Relaxed structures: Li2MgGeS4

In Li2MgGeS4, a fraction x of the S atoms was replaced by Se. Every composition used one cell of 8 atoms with 4 of these sites, and the atoms and the lattice relaxed.

Li2MgGeS4 (I-4), relaxed in WC (GPAW):
{"group": "I-4", "cell": {"a": 5.638, "c": 10.494}, "sites": [["Ge", "2c", 0, 0.5, 0.25], ["Li", "2a", 0, 0, 0], ["Li", "2d", 0, 0.5, 0.75], ["Mg", "2b", 0, 0, 0.5], ["S", "8g", 0.2277, 0.2664, 0.1296]]}

Li2MgGeS4 (I-4), relaxed in r2SCAN+SOC (our DFT code):
{"group": "I-4", "cell": {"a": 5.627, "c": 10.566}, "sites": [["Ge", "2c", 0, 0.5, 0.25], ["Li", "2a", 0, 0, 0], ["Li", "2d", 0, 0.5, 0.75], ["Mg", "2b", 0, 0, 0.5], ["S", "8g", 0.2271, 0.2678, 0.1301]]}

Li2MgGeS4 (I-4), relaxed in B3PW91 (VASP):
{"group": "I-4", "cell": {"a": 5.648, "c": 10.586}, "sites": [["Ge", "2c", 0, 0.5, 0.25], ["Li", "2a", 0, 0, 0], ["Li", "2d", 0, 0.5, 0.75], ["Mg", "2b", 0, 0, 0.5], ["S", "8g", 0.2271, 0.2694, 0.1303]]}

Li2MgGeSeS3 (P1), relaxed in PBEsol (our DFT code):
8
Lattice="-2.8376 2.8296 5.3016 2.8165 -2.8784 5.3161 2.8407 2.8814 -5.3273" pbc="T T T"
S 4.19 1.326 -1.418
S 1.297 1.531 1.365
Li 2.778 -0.074 2.572
Ge 0.033 2.868 2.629
Se -1.379 1.535 3.958
Mg 0.039 -0.075 5.336
Li 2.747 -2.806 5.387
S 1.559 1.291 6.667

Li2MgGeSeS3 (P1), relaxed in r2SCAN+SOC (our DFT code):
8
Lattice="-2.8541 2.8388 5.3329 2.83 -2.8882 5.3462 2.8564 2.8904 -5.3589" pbc="T T T"
S 4.191 1.327 -1.427
S 1.3 1.554 1.374
Li 2.79 -0.072 2.596
Ge 0.031 2.879 2.641
Se -1.365 1.539 3.974
Li 2.767 -2.823 5.41
Mg 0.037 -0.074 5.369
S 1.564 1.281 6.71

Li2MgGeSeS3 (P1), relaxed in HSE06 (VASP):
8
Lattice="-2.8503 2.8324 5.3395 2.8248 -2.8843 5.3535 2.8536 2.8876 -5.367" pbc="T T T"
S 4.183 1.324 -1.433
Mg 2.889 2.812 0.009
S 1.297 1.553 1.378
Li 2.786 -0.071 2.603
Ge 0.032 2.875 2.642
Se -1.36 1.536 3.974
Li 2.762 -2.821 5.416
S 1.561 1.276 6.722

Li2MgGeSe2S2 (C2), relaxed in PBEsol (our DFT code):
{"group": "C2", "cell": {"a": 8.13, "b": 10.737, "c": 5.707, "beta": 134.36}, "sites": [["Ge", "2b", 0, 0.7477, 0.5], ["Li", "2a", 0, 0.0137, 0], ["Li", "2b", 0, 0.2358, 0.5], ["Mg", "2a", 0, 0.5052, 0], ["S", "4c", 0.2273, 0.6284, 0.5025], ["Se", "4c", 0.2311, 0.8705, 0.9786]]}

Li2MgGeSe2S2 (C2), relaxed in WC (GPAW):
{"group": "C2", "cell": {"a": 8.178, "b": 10.709, "c": 5.738, "beta": 134.32}, "sites": [["Ge", "2b", 0, 0.7478, 0.5], ["Li", "2a", 0, 0.014, 0], ["Li", "2b", 0, 0.2354, 0.5], ["Mg", "2a", 0, 0.5053, 0], ["S", "4c", 0.2255, 0.6281, 0.5004], ["Se", "4c", 0.2312, 0.8707, 0.9772]]}

Li2MgGeSe2S2 (C2), relaxed in r2SCAN+SOC (our DFT code):
{"group": "C2", "cell": {"a": 8.17, "b": 10.803, "c": 5.743, "beta": 134.5}, "sites": [["Ge", "2b", 0, 0.747, 0.5], ["Li", "2a", 0, 0.0121, 0], ["Li", "2b", 0, 0.2375, 0.5], ["Mg", "2a", 0, 0.5056, 0], ["S", "4c", 0.2249, 0.6287, 0.5004], ["Se", "4c", 0.2311, 0.8701, 0.9739]]}

Li2MgGeSe2S2 (C2), relaxed in B3PW91 (VASP):
{"group": "C2", "cell": {"a": 8.2, "b": 10.836, "c": 5.766, "beta": 134.48}, "sites": [["Ge", "2b", 0, 0.7467, 0.5], ["Li", "2a", 0, 0.0121, 0], ["Li", "2b", 0, 0.238, 0.5], ["Mg", "2a", 0, 0.5057, 0], ["S", "4c", 0.2233, 0.6288, 0.4989], ["Se", "4c", 0.2309, 0.8699, 0.9722]]}

Li2MgGeSe2S2 (C2), relaxed in HSE06 (VASP):
{"group": "C2", "cell": {"a": 8.154, "b": 10.822, "c": 5.735, "beta": 134.49}, "sites": [["Ge", "2b", 0, 0.7467, 0.5], ["Li", "2a", 0, 0.012, 0], ["Li", "2b", 0, 0.2381, 0.5], ["Mg", "2a", 0, 0.5057, 0], ["S", "4c", 0.2247, 0.629, 0.5002], ["Se", "4c", 0.2309, 0.8697, 0.9733]]}

Li2MgGeSe3S (P1), relaxed in PBEsol (our DFT code):
8
Lattice="-2.9283 2.938 5.4527 2.8738 -2.9192 5.414 2.9367 2.9276 -5.4428" pbc="T T T"
Se 4.332 1.367 -1.421
Se 1.298 1.57 1.352
Li 2.953 -0.032 2.626
Ge -0.036 2.978 2.71
Se -1.425 1.608 4.044
Mg 0.03 0.058 5.462
Li 2.808 2.867 5.501
S 1.541 1.377 6.856

Li2MgGeSe3S (P1), relaxed in r2SCAN+SOC (our DFT code):
8
Lattice="-2.9429 2.9501 5.4894 2.8921 -2.9271 5.4505 2.9494 2.9335 -5.4772" pbc="T T T"
Se 4.325 1.37 -1.432
Se 1.309 1.59 1.373
Li 2.97 -0.038 2.654
Ge -0.038 2.987 2.725
Se -1.413 1.614 4.067
Mg 0.028 0.061 5.501
Li 2.831 2.887 5.531
S 1.557 1.366 6.901

Li2MgGeSe3S (P1), relaxed in HSE06 (VASP):
8
Lattice="-2.9395 2.9451 5.5013 2.8853 -2.9213 5.4599 2.9468 2.9285 -5.4887" pbc="T T T"
Se 4.316 1.368 -1.44
Se 1.307 1.589 1.381
Li 2.965 -0.038 2.662
Ge -0.039 2.982 2.729
Se -1.41 1.613 4.071
Mg 0.026 0.061 5.512
Li 2.826 2.883 5.54
S 1.553 1.363 6.917

Li2MgGeSe4 (I-4), relaxed in PBEsol (our DFT code):
{"group": "I-4", "cell": {"a": 5.913, "c": 11.008}, "sites": [["Ge", "2c", 0, 0.5, 0.25], ["Li", "2a", 0, 0, 0], ["Li", "2d", 0, 0.5, 0.75], ["Mg", "2b", 0, 0, 0.5], ["Se", "8g", 0.2286, 0.2615, 0.1283]]}

Li2MgGeSe4 (I-4), relaxed in WC (GPAW):
{"group": "I-4", "cell": {"a": 5.948, "c": 10.978}, "sites": [["Ge", "2c", 0, 0.5, 0.25], ["Li", "2a", 0, 0, 0], ["Li", "2d", 0, 0.5, 0.75], ["Mg", "2b", 0, 0, 0.5], ["Se", "8g", 0.2287, 0.2631, 0.128]]}

Li2MgGeSe4 (I-4), relaxed in r2SCAN+SOC (our DFT code):
{"group": "I-4", "cell": {"a": 5.938, "c": 11.083}, "sites": [["Ge", "2c", 0, 0.5, 0.25], ["Li", "2a", 0, 0, 0], ["Li", "2d", 0, 0.5, 0.75], ["Mg", "2b", 0, 0, 0.5], ["Se", "8g", 0.2286, 0.2648, 0.1286]]}

Li2MgGeSe4 (I-4), relaxed in B3PW91 (VASP):
{"group": "I-4", "cell": {"a": 5.962, "c": 11.116}, "sites": [["Ge", "2c", 0, 0.5, 0.25], ["Li", "2a", 0, 0, 0], ["Li", "2d", 0, 0.5, 0.75], ["Mg", "2b", 0, 0, 0.5], ["Se", "8g", 0.2285, 0.2662, 0.1288]]}

Li2MgGeSe4 (I-4), relaxed in HSE06 (VASP):
{"group": "I-4", "cell": {"a": 5.925, "c": 11.105}, "sites": [["Ge", "2c", 0, 0.5, 0.25], ["Li", "2a", 0, 0, 0], ["Li", "2d", 0, 0.5, 0.75], ["Mg", "2b", 0, 0, 0.5], ["Se", "8g", 0.2285, 0.265, 0.129]]}
